Relaxed point defects in Sn2CdZnO6 (Ibca)

Each is one defect in a periodic cell, named by the atoms that it adds and removes. Nearby atoms may have rearranged, and its site needn't be the most stable one. Unless it was free, the lattice is the bulk crystal's, which may come from another functional.

One interstitial Sn atom (Cd8O48Sn17Zn8, charge +2), loosely relaxed in r2SCAN:
81
Lattice="-9.8377 0 0 0 -9.9339 0 0 0 10.1556" pbc="T T T"
Cd -7.366 -5.274 0.04
Cd -7.374 -0.326 0
Zn -4.917 -7.483 0.329
Zn -9.806 -2.481 0.281
O -0.911 -8.422 1.142
O -3.403 -6.192 1.117
O -5.975 -1.718 1.106
O -8.33 -3.724 1.224
O -3.88 -3.434 1.208
O -1.481 -1.252 1.205
O -8.815 -6.515 1.283
O -6.439 -8.799 1.42
O -3.787 -8.804 1.632
O -6.019 -6.14 1.704
O -1.093 -3.899 1.664
O -8.688 -1.1 1.701
Sn -2.212 -7.332 2.253
Sn -5.189 -0.298 2.27
Sn -4.576 -4.958 2.459
Sn -2.389 -2.584 2.494
Sn -7.412 -2.478 2.541
Sn -0.356 -0.041 2.526
Sn -7.431 -7.414 2.581
Sn -9.443 -4.937 2.55
O -3.74 -1.319 3.275
O -1.045 -6.124 3.363
O -6.011 -3.793 3.352
O -8.854 -8.737 3.453
O -1.786 -8.774 3.68
O -3.735 -6.635 3.685
O -6.409 -1.137 3.735
O -3.379 -3.876 3.792
O -8.809 -3.368 3.823
O -0.955 -1.609 3.794
O -8.333 -6.101 3.881
O -6.162 -7.858 4.135
Sn -4.051 -8.597 4.161
Zn -4.859 -2.547 4.727
Zn -9.741 -7.375 4.808
Cd -7.353 -9.571 5.059
Cd -2.457 -5.355 5.068
Cd -7.356 -4.552 5.06
Cd -2.249 -0.552 5.162
Zn -9.776 -2.532 5.442
Zn -5.383 -7.107 5.761
O -3.277 -8.781 6.264
O -1.024 -6.543 6.308
O -1.541 -3.788 6.296
O -5.907 -3.383 6.329
O -3.867 -1.573 6.301
O -8.282 -1.189 6.28
O -8.79 -8.361 6.391
O -6.708 -5.989 6.562
O -3.944 -6.149 6.725
O -6.016 -8.703 6.849
O -8.734 -3.803 6.78
O -1.033 -1.234 6.837
Sn -2.459 -7.46 7.601
Sn -0.35 -4.966 7.606
Sn -7.372 -2.461 7.598
Sn -2.446 -2.525 7.624
Sn -9.455 -0.006 7.626
Sn -4.561 -0.022 7.599
Sn -5.311 -4.918 7.696
Sn -7.445 -7.45 7.764
O -1.115 -8.815 8.405
O -3.789 -3.86 8.444
O -6.043 -1.108 8.418
O -8.781 -6.091 8.556
O -3.882 -8.408 8.852
O -1.556 -6.189 8.881
O -6.456 -3.721 8.937
O -0.996 -3.414 8.891
O -8.795 -1.555 8.892
O -3.412 -1.261 8.905
O -8.356 -8.725 9.013
O -5.93 -6.542 8.979
Zn -9.827 -7.432 9.783
Zn -4.897 -2.537 9.751
Cd -2.411 -9.661 10.084
Cd -2.435 -4.619 10.111

One interstitial Sn atom (Cd8O48Sn17Zn8, charge +3, atomic moments summing to 0.8 μB), loosely relaxed in r2SCAN:
81
Lattice="-9.8377 0 0 0 -9.9339 0 0 0 10.1556" pbc="T T T"
Cd -7.371 -5.305 0.041
Zn -4.919 -7.445 0.317
Zn -0.004 -2.491 0.31
O -0.92 -8.403 1.105
O -3.407 -6.153 1.091
O -6.031 -1.761 1.098
O -8.347 -3.739 1.213
O -1.531 -1.196 1.242
O -6.493 -8.794 1.307
O -8.834 -6.514 1.3
O -3.877 -3.356 1.27
O -5.99 -6.168 1.722
O -8.711 -1.124 1.705
O -3.869 -8.752 1.764
O -1.123 -3.853 1.75
Sn -2.081 -7.163 2.191
Sn -5.337 -0.28 2.219
Sn -4.579 -4.917 2.484
Sn -7.442 -2.514 2.548
Sn -0.34 -0.013 2.513
Sn -7.404 -7.444 2.55
Sn -9.413 -4.914 2.56
Sn -2.423 -2.483 2.56
O -8.816 -8.738 3.448
O -0.981 -6.062 3.438
O -6.046 -3.812 3.357
O -3.786 -0.92 3.431
O -1.754 -8.685 3.648
O -3.677 -6.571 3.658
O -6.428 -1.177 3.729
O -0.98 -1.54 3.826
Sn -3.814 -8.613 3.938
O -8.235 -6.157 3.882
O -3.448 -3.702 3.858
O -8.825 -3.384 3.852
O -5.859 -8.243 4.006
Zn -9.685 -7.342 4.84
Zn -4.925 -2.494 4.798
Cd -7.369 -9.625 5.071
Cd -2.484 -5.285 5.071
Cd -7.347 -4.576 5.086
Cd -2.148 -0.495 5.299
Zn -9.779 -2.559 5.476
Zn -5.269 -7.292 5.758
O -3.414 -8.732 6.051
O -1.032 -6.54 6.293
O -1.545 -3.794 6.321
O -3.849 -1.554 6.324
O -8.287 -1.224 6.3
O -8.786 -8.383 6.368
O -5.916 -3.394 6.351
O -6.622 -6.093 6.469
O -3.912 -6.158 6.715
O -8.733 -3.85 6.783
O -6.059 -8.785 6.854
O -1.008 -1.298 6.891
Sn -2.471 -7.455 7.551
Sn -0.361 -4.984 7.619
Sn -7.399 -2.508 7.627
Sn -4.6 -0.069 7.607
Sn -9.457 -0.023 7.629
Sn -7.438 -7.462 7.731
Sn -5.308 -4.962 7.672
Sn -2.457 -2.549 7.66
O -1.179 -8.852 8.318
O -6.06 -1.163 8.446
O -8.762 -6.1 8.528
O -3.807 -3.88 8.465
O -3.888 -8.427 8.794
O -1.565 -6.207 8.887
O -6.459 -3.775 8.934
O -0.995 -3.43 8.915
O -8.827 -1.584 8.901
O -3.425 -1.267 8.932
O -8.399 -8.721 8.99
O -5.937 -6.565 8.96
Zn -9.832 -7.407 9.747
Zn -4.916 -2.557 9.746
Cd -2.444 -9.623 10.083
Cd -2.423 -4.575 10.137
Cd -7.433 -0.36 10.115

O in place of one Cd atom (Cd7O49Sn16Zn8, charge -2), loosely relaxed in r2SCAN:
80
Lattice="-9.8377 0 0 0 -9.9339 0 0 0 10.1556" pbc="T T T"
Zn -0.055 -2.412 0.216
Zn -5.004 -7.35 0.32
O -8.802 -3.994 0.729
O -7.384 -3.858 1.086
O -6.411 -8.744 1.22
O -0.99 -8.433 1.243
O -3.351 -6.202 1.242
O -1.494 -1.267 1.217
O -8.813 -6.645 1.274
O -3.942 -3.43 1.262
O -5.836 -1.495 1.252
O -3.751 -8.821 1.718
O -8.686 -1.225 1.67
O -5.935 -6.2 1.782
O -1.238 -3.936 1.767
Sn -9.488 -5.064 2.409
Sn -5.228 -9.915 2.543
Sn -2.424 -7.483 2.535
Sn -7.357 -7.446 2.484
Sn -7.265 -2.489 2.535
Sn -2.458 -2.519 2.541
Sn -0.303 -0.043 2.522
Sn -4.551 -5 2.553
O -8.669 -8.856 3.352
O -1.077 -6.169 3.382
O -3.766 -1.155 3.384
O -5.941 -3.821 3.465
O -8.776 -3.481 3.629
O -1.469 -8.762 3.841
O -5.904 -8.394 3.833
O -3.85 -6.568 3.848
O -8.311 -6.225 3.832
O -0.976 -1.593 3.826
O -3.365 -3.773 3.865
O -6.398 -1.212 3.853
Zn -9.8 -7.458 4.733
Zn -4.891 -2.523 4.764
Cd -7.382 -4.656 5.031
Cd -7.342 -9.587 5.086
Cd -2.441 -5.335 5.074
Cd -2.444 -0.336 5.076
Zn -4.919 -7.444 5.423
Zn -0.007 -2.499 5.396
O -3.393 -8.72 6.318
O -8.807 -8.381 6.311
O -1.028 -6.54 6.326
O -6.445 -6.2 6.286
O -1.544 -3.761 6.3
O -5.946 -3.425 6.292
O -3.908 -1.552 6.316
O -8.306 -1.227 6.277
O -8.769 -3.811 6.683
O -6.028 -8.796 6.8
O -3.817 -6.093 6.798
O -1.106 -1.151 6.757
Sn -9.478 -9.917 7.584
Sn -4.562 -9.927 7.64
Sn -2.467 -7.439 7.63
Sn -0.34 -4.969 7.619
Sn -7.38 -2.516 7.586
Sn -2.49 -2.493 7.598
Sn -7.358 -7.415 7.672
Sn -5.336 -4.99 7.667
O -1.102 -8.785 8.432
O -8.763 -6.146 8.385
O -6.026 -1.159 8.442
O -3.843 -3.816 8.461
O -8.298 -8.745 8.912
O -3.886 -8.372 8.925
O -5.913 -6.563 8.878
O -1.527 -6.168 8.926
O -6.501 -3.786 8.855
O -1.062 -3.389 8.866
O -8.828 -1.533 8.854
O -3.366 -1.192 8.894
Zn -9.713 -7.374 9.807
Zn -5.064 -2.618 9.832
Cd -2.437 -9.599 10.149
Cd -2.489 -4.622 10.142
Cd -7.349 -0.362 10.145

O in place of one Cd atom (Cd7O49Sn16Zn8, charge -1, atomic moments summing to 0.9 μB), loosely relaxed in r2SCAN:
80
Lattice="-9.8377 0 0 0 -9.9339 0 0 0 10.1556" pbc="T T T"
Zn -0.088 -2.369 0.203
Zn -5.005 -7.357 0.328
O -8.783 -3.998 0.636
O -7.416 -3.9 0.868
O -6.402 -8.747 1.232
O -3.349 -6.216 1.247
O -5.838 -1.512 1.235
O -1.496 -1.266 1.234
O -0.983 -8.436 1.251
O -8.806 -6.621 1.281
O -3.899 -3.429 1.271
O -8.678 -1.261 1.635
O -3.75 -8.834 1.721
O -1.17 -3.934 1.749
O -5.958 -6.177 1.784
Sn -7.35 -7.454 2.504
Sn -2.43 -7.507 2.547
Sn -9.517 -5.128 2.455
Sn -4.531 -5.016 2.548
Sn -7.237 -2.48 2.485
Sn -0.29 -0.055 2.522
Sn -5.218 -9.918 2.556
Sn -2.437 -2.537 2.557
O -8.645 -8.889 3.333
O -1.111 -6.182 3.413
O -5.96 -3.823 3.401
O -3.757 -1.168 3.386
O -8.712 -3.528 3.506
O -1.449 -8.78 3.848
O -5.903 -8.397 3.84
O -3.859 -6.576 3.85
O -0.947 -1.623 3.836
O -6.396 -1.224 3.842
O -8.329 -6.261 3.868
O -3.378 -3.782 3.873
Zn -9.816 -7.484 4.766
Zn -4.893 -2.516 4.761
Cd -7.383 -4.648 5.021
Cd -7.34 -9.593 5.091
Cd -2.471 -5.343 5.104
Cd -2.445 -0.342 5.078
Zn -4.927 -7.441 5.433
Zn -0.026 -2.472 5.441
O -3.391 -8.723 6.32
O -8.811 -8.38 6.32
O -1.036 -6.543 6.337
O -6.453 -6.173 6.298
O -1.546 -3.757 6.302
O -5.96 -3.429 6.331
O -3.917 -1.556 6.321
O -8.325 -1.219 6.277
O -8.768 -3.797 6.679
O -6.033 -8.767 6.793
O -3.831 -6.103 6.816
O -1.125 -1.143 6.779
Sn -9.491 -9.903 7.591
Sn -4.569 -9.91 7.628
Sn -2.473 -7.441 7.641
Sn -0.347 -4.97 7.613
Sn -7.389 -2.493 7.593
Sn -2.498 -2.493 7.601
Sn -7.369 -7.397 7.672
Sn -5.34 -4.996 7.694
O -1.12 -8.793 8.444
O -8.753 -6.108 8.4
O -6.046 -1.122 8.421
O -3.839 -3.828 8.462
O -8.316 -8.721 8.917
O -3.898 -8.377 8.93
O -5.93 -6.545 8.902
O -1.52 -6.173 8.934
O -6.469 -3.712 8.929
O -1.064 -3.386 8.871
O -8.829 -1.524 8.856
O -3.405 -1.216 8.921
Zn -9.731 -7.368 9.812
Zn -4.936 -2.515 9.804
Cd -2.479 -4.639 10.147
Cd -7.345 -0.328 10.131
Cd -2.442 -9.602 10.153

O in place of one Cd atom (Cd7O49Sn16Zn8, charge +1, atomic moments summing to 0.9 μB), loosely relaxed in r2SCAN:
80
Lattice="-9.8377 0 0 0 -9.9339 0 0 0 10.1556" pbc="T T T"
Cd -2.459 -9.561 0
Cd -7.372 -0.332 -0.001
Zn -0.094 -2.424 0.245
Zn -5.014 -7.352 0.315
O -8.094 -3.707 0.871
O -6.394 -8.725 1.212
O -0.965 -8.379 1.239
O -8.769 -6.486 1.242
O -3.381 -6.198 1.225
O -1.507 -1.209 1.23
O -3.828 -3.413 1.27
O -5.874 -1.546 1.265
O -0.963 -3.811 1.619
O -3.755 -8.813 1.719
O -8.7 -1.265 1.664
O -5.988 -6.105 1.752
Sn -2.427 -7.483 2.528
Sn -7.353 -7.431 2.488
Sn -9.482 -5.085 2.503
Sn -7.263 -2.463 2.545
Sn -2.388 -2.51 2.546
Sn -0.292 -0.018 2.511
Sn -5.222 -9.903 2.564
Sn -4.523 -4.997 2.559
O -8.638 -8.858 3.297
O -1.141 -6.105 3.354
O -5.958 -3.813 3.436
O -3.748 -1.153 3.367
O -8.715 -3.501 3.596
O -1.447 -8.742 3.845
O -5.914 -8.382 3.831
O -3.871 -6.563 3.829
O -3.333 -3.772 3.84
O -0.953 -1.599 3.831
O -8.335 -6.251 3.879
O -6.381 -1.214 3.879
Zn -4.844 -2.466 4.713
Zn -9.821 -7.478 4.766
Cd -7.376 -9.583 5.074
Cd -2.456 -5.349 5.076
Cd -7.376 -4.669 5.075
Cd -2.454 -0.324 5.075
Zn -4.927 -7.479 5.389
Zn -0.068 -2.466 5.44
O -3.458 -8.743 6.306
O -8.834 -8.381 6.325
O -1.039 -6.564 6.321
O -6.418 -6.249 6.278
O -1.576 -3.772 6.309
O -3.956 -1.599 6.317
O -8.366 -1.212 6.272
O -6.032 -3.501 6.55
O -8.791 -3.813 6.718
O -3.772 -6.108 6.795
O -1.162 -1.15 6.783
O -6.106 -8.855 6.851
Sn -9.528 -9.903 7.592
Sn -2.481 -7.484 7.622
Sn -5.266 -5.084 7.645
Sn -0.39 -4.996 7.595
Sn -7.48 -2.461 7.604
Sn -2.52 -2.51 7.603
Sn -4.612 -0.016 7.637
Sn -7.396 -7.435 7.665
O -1.156 -8.814 8.438
O -8.765 -6.112 8.403
O -3.947 -3.813 8.528
O -6.044 -1.259 8.487
O -8.351 -8.725 8.944
O -3.947 -8.375 8.914
O -5.981 -6.486 8.909
O -1.531 -6.197 8.925
O -1.084 -3.415 8.879
O -8.868 -1.543 8.88
O -3.401 -1.208 8.918
O -6.653 -3.706 9.271
Zn -9.739 -7.364 9.844
Zn -4.813 -2.418 9.898
O -7.386 -4.518 10.14
Cd -2.46 -4.667 10.151

O in place of one Zn atom (Cd8O49Sn16Zn7, charge -2), loosely relaxed in r2SCAN:
80
Lattice="-9.8377 0 0 0 -9.9339 0 0 0 10.1556" pbc="T T T"
Cd -2.493 -9.608 0.009
Cd -7.322 -5.287 0.023
Cd -2.41 -4.662 0.016
Cd -7.397 -0.344 0.051
Zn -4.92 -7.452 0.344
Zn -9.82 -2.479 0.36
O -6.407 -8.716 1.213
O -1.02 -8.352 1.174
O -8.824 -6.526 1.194
O -3.408 -6.198 1.181
O -1.56 -1.196 1.242
O -8.258 -3.77 1.258
O -3.878 -3.424 1.26
O -5.933 -1.563 1.275
O -1.047 -3.755 1.65
O -3.833 -8.79 1.674
O -5.992 -6.114 1.673
O -8.775 -1.218 1.67
Sn -0.365 -9.912 2.508
Sn -7.397 -7.455 2.494
Sn -2.439 -7.448 2.506
Sn -9.466 -4.991 2.53
Sn -5.273 -9.919 2.567
Sn -4.549 -4.983 2.553
Sn -7.386 -2.487 2.577
Sn -2.435 -2.49 2.558
O -8.618 -8.912 3.183
O -1.248 -5.961 3.165
O -5.995 -3.804 3.401
O -3.831 -1.175 3.391
O -1.669 -8.868 3.658
O -8.161 -6.064 3.676
O -5.943 -8.367 3.832
O -3.904 -6.533 3.815
O -1.007 -1.586 3.841
O -3.364 -3.77 3.856
O -8.821 -3.395 3.852
O -6.472 -1.184 3.865
Zn -4.917 -2.49 4.728
Cd -7.514 -9.5 5.041
Cd -2.338 -5.35 5.037
Cd -7.425 -4.67 5.108
Cd -2.422 -0.322 5.094
Zn -4.94 -7.451 5.399
Zn -9.827 -2.471 5.416
O -1.293 -7.146 5.984
O -0.204 -6.134 6.064
O -3.468 -8.758 6.295
O -6.444 -6.188 6.337
O -1.543 -3.756 6.342
O -5.922 -3.417 6.323
O -3.902 -1.574 6.328
O -8.307 -1.221 6.295
O -8.771 -8.438 6.489
O -6.05 -8.795 6.794
O -3.793 -6.102 6.758
O -8.683 -3.766 6.812
O -1.11 -1.151 6.81
Sn -7.408 -7.456 7.649
Sn -2.506 -7.512 7.613
Sn -5.258 -4.978 7.611
Sn -7.341 -2.45 7.604
Sn -2.475 -2.489 7.622
Sn -4.595 -0.015 7.597
Sn -9.479 -9.929 7.652
Sn -0.275 -4.887 7.667
O -1.146 -8.829 8.485
O -8.682 -6.057 8.54
O -3.79 -3.851 8.477
O -6.04 -1.122 8.481
O -1.515 -6.166 8.779
O -3.926 -8.395 8.895
O -5.911 -6.527 8.903
O -6.407 -3.728 8.92
O -1.01 -3.383 8.931
O -8.803 -1.56 8.907
O -3.425 -1.232 8.924
O -8.33 -8.693 9.04
Zn -9.821 -7.45 9.819
Zn -4.911 -2.498 9.856

O in place of one Zn atom (Cd8O49Sn16Zn7, charge -1, atomic moments summing to 0.9 μB), loosely relaxed in r2SCAN:
80
Lattice="-9.8377 0 0 0 -9.9339 0 0 0 10.1556" pbc="T T T"
Cd -2.496 -9.617 0.013
Cd -7.323 -5.279 0.03
Cd -2.418 -4.657 0.016
Cd -7.392 -0.346 0.049
Zn -4.932 -7.454 0.367
Zn -9.815 -2.471 0.381
O -6.42 -8.709 1.221
O -1.027 -8.346 1.162
O -8.833 -6.512 1.192
O -3.399 -6.189 1.185
O -3.882 -3.413 1.246
O -1.549 -1.193 1.238
O -8.275 -3.758 1.258
O -5.934 -1.556 1.275
O -3.832 -8.775 1.677
O -5.998 -6.115 1.669
O -1.064 -3.766 1.661
O -8.772 -1.2 1.676
Sn -0.368 -9.904 2.512
Sn -7.41 -7.447 2.5
Sn -2.43 -7.438 2.507
Sn -9.473 -4.984 2.54
Sn -4.563 -4.967 2.53
Sn -2.443 -2.474 2.548
Sn -5.275 -9.913 2.565
Sn -7.386 -2.473 2.575
O -8.639 -8.887 3.202
O -1.235 -5.969 3.234
O -6.002 -3.8 3.382
O -3.827 -1.158 3.385
O -1.664 -8.854 3.669
O -8.176 -6.06 3.691
O -5.944 -8.361 3.828
O -3.917 -6.516 3.809
O -3.387 -3.742 3.842
O -1.009 -1.587 3.837
O -8.815 -3.386 3.855
O -6.468 -1.181 3.871
Zn -4.924 -2.477 4.716
Cd -7.519 -9.49 5.031
Cd -2.437 -5.306 5.013
Cd -7.38 -4.661 5.081
Cd -2.422 -0.324 5.086
Zn -4.95 -7.462 5.38
Zn -9.795 -2.452 5.39
O -1.29 -7.095 5.954
O -0.179 -6.331 6.095
O -3.444 -8.756 6.314
O -6.44 -6.196 6.339
O -5.918 -3.412 6.32
O -3.882 -1.594 6.315
O -8.297 -1.2 6.301
O -1.505 -3.868 6.373
O -8.773 -8.405 6.492
O -6.037 -8.815 6.786
O -3.789 -6.112 6.75
O -8.679 -3.779 6.794
O -1.091 -1.198 6.793
Sn -5.269 -4.973 7.606
Sn -7.337 -2.45 7.601
Sn -2.467 -2.514 7.606
Sn -9.479 -0.001 7.649
Sn -4.586 -0.044 7.588
Sn -7.366 -7.479 7.667
Sn -2.576 -7.508 7.675
Sn -0.245 -4.852 7.733
O -1.159 -8.81 8.44
O -8.678 -6.067 8.52
O -3.785 -3.862 8.462
O -6.029 -1.134 8.484
O -1.512 -6.151 8.741
O -3.955 -8.413 8.917
O -5.903 -6.526 8.906
O -6.413 -3.735 8.914
O -8.801 -1.561 8.899
O -3.404 -1.24 8.907
O -8.332 -8.7 9.035
O -1.007 -3.368 8.955
Zn -9.804 -7.463 9.832
Zn -4.912 -2.492 9.859

O in place of one Zn atom (Cd8O49Sn16Zn7, charge +1, atomic moments summing to 0.9 μB), loosely relaxed in r2SCAN:
80
Lattice="-9.8377 0 0 0 -9.9339 0 0 0 10.1556" pbc="T T T"
Cd -2.514 -9.637 0.033
Cd -7.332 -5.251 0.03
Cd -2.444 -4.633 0.03
Cd -7.399 -0.321 0.028
Zn -4.924 -7.441 0.385
Zn -0.003 -2.475 0.4
O -6.437 -8.701 1.203
O -1.022 -8.369 1.18
O -8.826 -6.519 1.174
O -3.411 -6.185 1.203
O -8.316 -3.744 1.245
O -1.531 -1.207 1.244
O -3.899 -3.404 1.257
O -5.947 -1.55 1.255
O -3.834 -8.784 1.678
O -6.011 -6.102 1.674
O -1.09 -3.773 1.693
O -8.756 -1.173 1.692
Sn -5.286 -9.919 2.542
Sn -0.352 -9.901 2.527
Sn -7.394 -7.439 2.502
Sn -2.453 -7.443 2.505
Sn -9.492 -4.985 2.525
Sn -4.563 -4.968 2.544
Sn -7.377 -2.473 2.555
Sn -2.471 -2.482 2.555
O -1.212 -6.012 3.25
O -8.637 -8.868 3.255
O -6.02 -3.807 3.378
O -3.828 -1.147 3.379
O -1.645 -8.831 3.702
O -8.198 -6.051 3.695
O -5.946 -8.361 3.819
O -3.901 -6.525 3.823
O -3.389 -3.757 3.865
O -8.831 -3.382 3.853
O -1.018 -1.568 3.854
O -6.457 -1.196 3.862
Zn -4.922 -2.478 4.704
Cd -7.461 -9.533 5.026
Cd -2.381 -5.353 5.027
Cd -7.381 -4.641 5.071
Cd -2.465 -0.308 5.069
Zn -4.924 -7.445 5.353
Zn 0.001 -2.474 5.409
O -9.836 -7.441 5.584
O -3.43 -8.723 6.318
O -6.408 -6.163 6.315
O -5.941 -3.384 6.312
O -3.893 -1.565 6.311
O -8.945 -8.235 6.422
O -0.897 -6.649 6.424
O -1.513 -3.855 6.361
O -8.329 -1.097 6.358
O -6.087 -8.782 6.759
O -3.747 -6.098 6.764
O -8.714 -3.757 6.775
O -1.128 -1.194 6.773
Sn -5.239 -4.933 7.593
Sn -2.481 -2.512 7.609
Sn -7.358 -2.44 7.608
Sn -4.602 -0.018 7.591
Sn -2.552 -7.484 7.7
Sn -7.287 -7.4 7.698
Sn -0.291 -4.872 7.714
Sn -9.55 -0.079 7.712
O -1.155 -8.813 8.464
O -8.686 -6.074 8.46
O -3.797 -3.83 8.472
O -6.047 -1.116 8.466
O -8.319 -8.727 8.858
O -3.958 -8.406 8.918
O -5.878 -6.485 8.913
O -1.518 -6.16 8.863
O -6.425 -3.731 8.902
O -1.02 -3.368 8.943
O -8.821 -1.583 8.94
O -3.416 -1.218 8.901
Zn -0.001 -7.446 9.81
Zn -4.923 -2.48 9.857

O in place of one Sn atom (Cd8O49Sn15Zn8, charge +2, atomic moments summing to 3.6 μB), loosely relaxed in r2SCAN:
80
Lattice="-9.8377 0 0 0 -9.9339 0 0 0 10.1556" pbc="T T T"
Cd -7.349 -0.284 0.031
Zn -4.902 -7.584 0.264
Zn -0.026 -2.432 0.29
O -9.25 -6.238 0.94
O -6.208 -8.81 1.13
O -3.55 -6.184 1.221
O -8.377 -3.697 1.184
O -3.937 -3.387 1.246
O -5.978 -1.59 1.22
O -0.975 -8.324 1.272
O -1.458 -1.191 1.254
O -3.707 -8.82 1.698
O -1.223 -3.818 1.675
O -6.266 -6.092 1.763
O -8.672 -1.084 1.761
Sn -9.592 -4.916 2.44
Sn -2.469 -7.419 2.529
Sn -7.394 -2.497 2.546
Sn -2.467 -2.462 2.538
Sn -5.231 -0.016 2.535
Sn -4.537 -4.908 2.565
Sn -0.327 -0.003 2.605
O -6.983 -6.858 2.703
O -1 -6.158 3.438
O -7.933 -6.138 3.374
O -6.061 -3.871 3.365
O -3.803 -1.179 3.355
O -8.917 -8.838 3.716
O -1.629 -8.729 3.849
O -3.917 -6.501 3.798
O -8.84 -3.541 3.816
O -1.012 -1.593 3.842
O -6.439 -1.265 3.844
O -3.394 -3.746 3.858
O -5.551 -8.645 4.054
Zn -4.944 -2.482 4.764
Zn -0.156 -7.665 4.871
Cd -7.304 -9.527 5.044
Cd -2.455 -5.303 5.08
Cd -7.4 -4.678 5.09
Cd -2.496 -0.387 5.08
Zn -0.004 -2.476 5.429
Zn -4.834 -7.471 5.46
O -3.364 -8.768 6.342
O -1.031 -6.574 6.3
O -6.464 -6.202 6.299
O -1.532 -3.77 6.319
O -5.952 -3.438 6.313
O -3.909 -1.594 6.342
O -8.28 -1.187 6.302
O -8.798 -8.378 6.405
O -6.03 -8.812 6.831
O -3.836 -6.143 6.757
O -8.738 -3.804 6.756
O -1.102 -1.148 6.797
Sn -7.357 -7.469 7.645
Sn -2.465 -7.471 7.609
Sn -5.284 -4.983 7.616
Sn -0.365 -4.957 7.601
Sn -7.358 -2.479 7.596
Sn -2.457 -2.491 7.628
Sn -9.462 -0.023 7.622
Sn -4.554 -0.035 7.629
O -8.738 -6.126 8.382
O -3.826 -3.834 8.446
O -1.079 -8.788 8.477
O -6.012 -1.177 8.474
O -3.874 -8.393 8.898
O -1.568 -6.157 8.861
O -6.469 -3.789 8.915
O -1.012 -3.401 8.909
O -8.766 -1.53 8.945
O -3.377 -1.221 8.941
O -8.302 -8.726 8.984
O -5.967 -6.52 8.962
Zn -0.082 -7.471 9.738
Zn -4.927 -2.492 9.801
Cd -7.536 -5.275 10.081
Cd -2.505 -4.651 10.131
Cd -2.412 -9.619 10.154

O in place of one Sn atom (Cd8O49Sn15Zn8, charge -2), loosely relaxed in r2SCAN:
80
Lattice="-9.8377 0 0 0 -9.9339 0 0 0 10.1556" pbc="T T T"
Cd -7.425 -5.286 0.008
Cd -2.474 -4.692 0.009
Cd -7.234 -0.316 0.124
Zn -5.017 -7.444 0.291
Zn -9.764 -2.468 0.335
O -6.49 -8.48 1.038
O -6.144 -1.972 1.035
O -8.878 -6.516 1.236
O -3.442 -6.325 1.192
O -1.475 -1.241 1.186
O -1.054 -8.38 1.257
O -8.402 -3.759 1.251
O -3.868 -3.469 1.256
O -6.058 -5.998 1.649
O -1.167 -3.878 1.701
O -8.722 -1.135 1.725
O -3.685 -8.979 1.809
Sn -7.322 -7.453 2.527
Sn -9.498 -4.97 2.536
Sn -4.584 -4.97 2.532
Sn -7.328 -2.485 2.546
Sn -2.444 -2.497 2.478
O -4.514 -0.011 2.513
Sn -0.334 0 2.534
Sn -2.443 -7.441 2.589
O -3.668 -0.936 3.237
O -8.723 -8.798 3.35
O -1.165 -6.062 3.373
O -6.065 -3.947 3.413
O -3.863 -6.465 3.813
O -8.397 -6.179 3.818
O -8.879 -3.423 3.836
O -1.055 -1.555 3.813
O -1.477 -8.697 3.883
O -3.447 -3.607 3.878
O -6.14 -7.973 4.036
O -6.484 -1.463 4.032
Zn -9.762 -7.467 4.74
Zn -5.019 -2.506 4.776
Cd -7.231 -9.627 4.947
Cd -2.474 -5.242 5.061
Cd -7.427 -4.653 5.064
Cd -2.443 -0.318 5.098
Zn -4.98 -7.374 5.426
Zn -9.805 -2.464 5.389
O -3.4 -8.714 6.311
O -8.8 -8.387 6.316
O -1.032 -6.514 6.312
O -1.545 -3.753 6.323
O -5.946 -3.425 6.338
O -3.886 -1.558 6.31
O -8.308 -1.183 6.297
O -6.518 -6.14 6.369
O -6.022 -8.784 6.814
O -3.84 -6.106 6.755
O -8.761 -3.804 6.774
O -1.101 -1.149 6.792
Sn -7.392 -7.479 7.625
Sn -2.464 -7.45 7.597
Sn -5.315 -4.967 7.612
Sn -0.362 -4.97 7.613
Sn -7.388 -2.464 7.601
Sn -2.465 -2.49 7.626
Sn -9.446 -0.001 7.612
Sn -4.57 -0.002 7.612
O -1.1 -8.788 8.436
O -6.02 -1.157 8.413
O -8.76 -6.135 8.453
O -3.84 -3.832 8.471
O -8.309 -8.758 8.933
O -3.885 -8.38 8.911
O -5.943 -6.517 8.885
O -1.548 -6.184 8.901
O -6.517 -3.801 8.861
O -1.029 -3.423 8.914
O -8.799 -1.552 8.91
O -3.398 -1.223 8.913
Zn -9.805 -7.473 9.838
Zn -4.978 -2.561 9.8
Cd -2.439 -9.618 10.126
